Relaxed structures: Ba5Pt2In

One point defect at a time was put into Ba5Pt2In: In vacancy; Ba vacancy (14-fold site). The perfect cell has 32 atoms. Its lattice was held, and the atoms relaxed.

Ba5Pt2In (Fmmm), relaxed in r2SCAN:
{"group": "Fmmm", "cell": {"a": 12.21, "b": 12.21, "c": 16.129}, "sites": [["Ba", "8e", 0.25, 0.25, 0], ["Ba", "16m", 0, 0.1722, 0.1319], ["Ba", "16n", 0.1721, 0, 0.3677], ["In", "8f", 0.25, 0.25, 0.25], ["Pt", "8g", 0.1208, 0, 0], ["Pt", "8h", 0, 0.1204, 0.5]]}

Ba5Pt2In (Fmmm), relaxed in r2SCAN+rVV10:
{"group": "Fmmm", "cell": {"a": 12.095, "b": 12.095, "c": 16.001}, "sites": [["Ba", "8e", 0.25, 0.25, 0], ["Ba", "16m", 0, 0.172, 0.1328], ["Ba", "16n", 0.1721, 0, 0.3676], ["In", "8f", 0.25, 0.25, 0.25], ["Pt", "8g", 0.1206, 0, 0], ["Pt", "8h", 0, 0.121, 0.5]]}

A neutral In vacancy in Ba5Pt2In (Fmmm), 32-atom cell, relaxed in r2SCAN:
{"group": "C222", "cell": {"a": 12.21, "b": 16.129, "c": 12.21}, "sites": [["Ba", "4g", 0, 0.2389, 0], ["Ba", "4h", 0, 0.249, 0.5], ["Ba", "8l", 0.0819, 0.1171, 0.748], ["Ba", "8l", 0.0824, 0.3785, 0.7486], ["Ba", "8l", 0.2486, 0.3802, 0.0833], ["Ba", "8l", 0.2499, 0.1184, 0.4193], ["In", "2a", 0, 0, 0], ["In", "2c", 0, 0.5, 0.5], ["In", "2d", 0, 0, 0.5], ["Pt", "4k", 0.25, 0.25, 0.6242], ["Pt", "4k", 0.25, 0.25, 0.8798], ["Pt", "8l", 0.1227, 0.2503, 0.2475]]}

A neutral In vacancy in Ba5Pt2In (Fmmm), 32-atom cell, relaxed in PBEsol:
{"group": "C222", "cell": {"a": 11.999, "b": 15.733, "c": 11.999}, "sites": [["Ba", "4g", 0, 0.2394, 0], ["Ba", "4h", 0, 0.2493, 0.5], ["Ba", "8l", 0.0824, 0.1172, 0.7481], ["Ba", "8l", 0.0831, 0.3791, 0.7494], ["Ba", "8l", 0.248, 0.3808, 0.0838], ["Ba", "8l", 0.25, 0.1185, 0.4188], ["In", "2a", 0, 0, 0], ["In", "2c", 0, 0.5, 0.5], ["In", "2d", 0, 0, 0.5], ["Pt", "4k", 0.25, 0.25, 0.6248], ["Pt", "4k", 0.25, 0.25, 0.879], ["Pt", "8l", 0.1233, 0.2504, 0.2479]]}

A neutral In vacancy in Ba5Pt2In (Fmmm), 32-atom cell, relaxed in r2SCAN+rVV10:
{"group": "C222", "cell": {"a": 12.095, "b": 16.001, "c": 12.095}, "sites": [["Ba", "4g", 0, 0.2383, 0], ["Ba", "4h", 0, 0.2495, 0.5], ["Ba", "8l", 0.0812, 0.3798, 0.7497], ["Ba", "8l", 0.0815, 0.1165, 0.7479], ["Ba", "8l", 0.2474, 0.3814, 0.0822], ["Ba", "8l", 0.2498, 0.1178, 0.4199], ["In", "2a", 0, 0, 0], ["In", "2c", 0, 0.5, 0.5], ["In", "2d", 0, 0, 0.5], ["Pt", "4k", 0.25, 0.25, 0.6265], ["Pt", "4k", 0.25, 0.25, 0.8777], ["Pt", "8l", 0.1246, 0.2503, 0.2476]]}

A neutral Ba vacancy (14-fold site) in Ba5Pt2In (Fmmm), 32-atom cell, relaxed in r2SCAN:
{"group": "C2/m", "cell": {"a": 12.21, "b": 16.129, "c": 12.21, "beta": 90.0}, "sites": [["Ba", "2b", 0, 0.5, 0], ["Ba", "2c", 0, 0, 0.5], ["Ba", "2d", 0, 0.5, 0.5], ["Ba", "8j", 0.0733, 0.3663, 0.2519], ["Ba", "8j", 0.0735, 0.1243, 0.7666], ["Ba", "8j", 0.2326, 0.1244, 0.0715], ["Ba", "8j", 0.2485, 0.3664, 0.5757], ["In", "4g", 0, 0.2607, 0], ["In", "4h", 0, 0.2444, 0.5], ["Pt", "4i", 0.1304, 0.5, 0.7468], ["Pt", "4i", 0.1354, 0, 0.265], ["Pt", "4i", 0.2348, 0.5, 0.1371], ["Pt", "4i", 0.2468, 0.5, 0.3708]]}

A neutral Ba vacancy (14-fold site) in Ba5Pt2In (Fmmm), 32-atom cell, relaxed in PBEsol:
{"group": "C2/m", "cell": {"a": 11.999, "b": 15.733, "c": 11.999, "beta": 90.0}, "sites": [["Ba", "2b", 0, 0.5, 0], ["Ba", "2c", 0, 0, 0.5], ["Ba", "2d", 0, 0.5, 0.5], ["Ba", "8j", 0.0755, 0.1249, 0.766], ["Ba", "8j", 0.0758, 0.3665, 0.2524], ["Ba", "8j", 0.233, 0.1246, 0.0736], ["Ba", "8j", 0.2479, 0.3665, 0.5776], ["In", "4g", 0, 0.2618, 0], ["In", "4h", 0, 0.2439, 0.5], ["Pt", "4i", 0.1284, 0.5, 0.7475], ["Pt", "4i", 0.1333, 0, 0.2648], ["Pt", "4i", 0.2353, 0.5, 0.1349], ["Pt", "4i", 0.2476, 0.5, 0.3727]]}

A neutral Ba vacancy (14-fold site) in Ba5Pt2In (Fmmm), 32-atom cell, relaxed in r2SCAN+rVV10:
{"group": "C2/m", "cell": {"a": 12.095, "b": 16.001, "c": 12.095, "beta": 90.0}, "sites": [["Ba", "2b", 0, 0.5, 0], ["Ba", "2c", 0, 0, 0.5], ["Ba", "2d", 0, 0.5, 0.5], ["Ba", "8j", 0.0737, 0.1247, 0.7669], ["Ba", "8j", 0.0739, 0.3657, 0.2524], ["Ba", "8j", 0.2326, 0.1248, 0.0718], ["Ba", "8j", 0.2483, 0.3658, 0.5761], ["In", "4g", 0, 0.261, 0], ["In", "4h", 0, 0.244, 0.5], ["Pt", "4i", 0.1295, 0.5, 0.7471], ["Pt", "4i", 0.1349, 0, 0.2644], ["Pt", "4i", 0.2353, 0.5, 0.1367], ["Pt", "4i", 0.2472, 0.5, 0.3718]]}
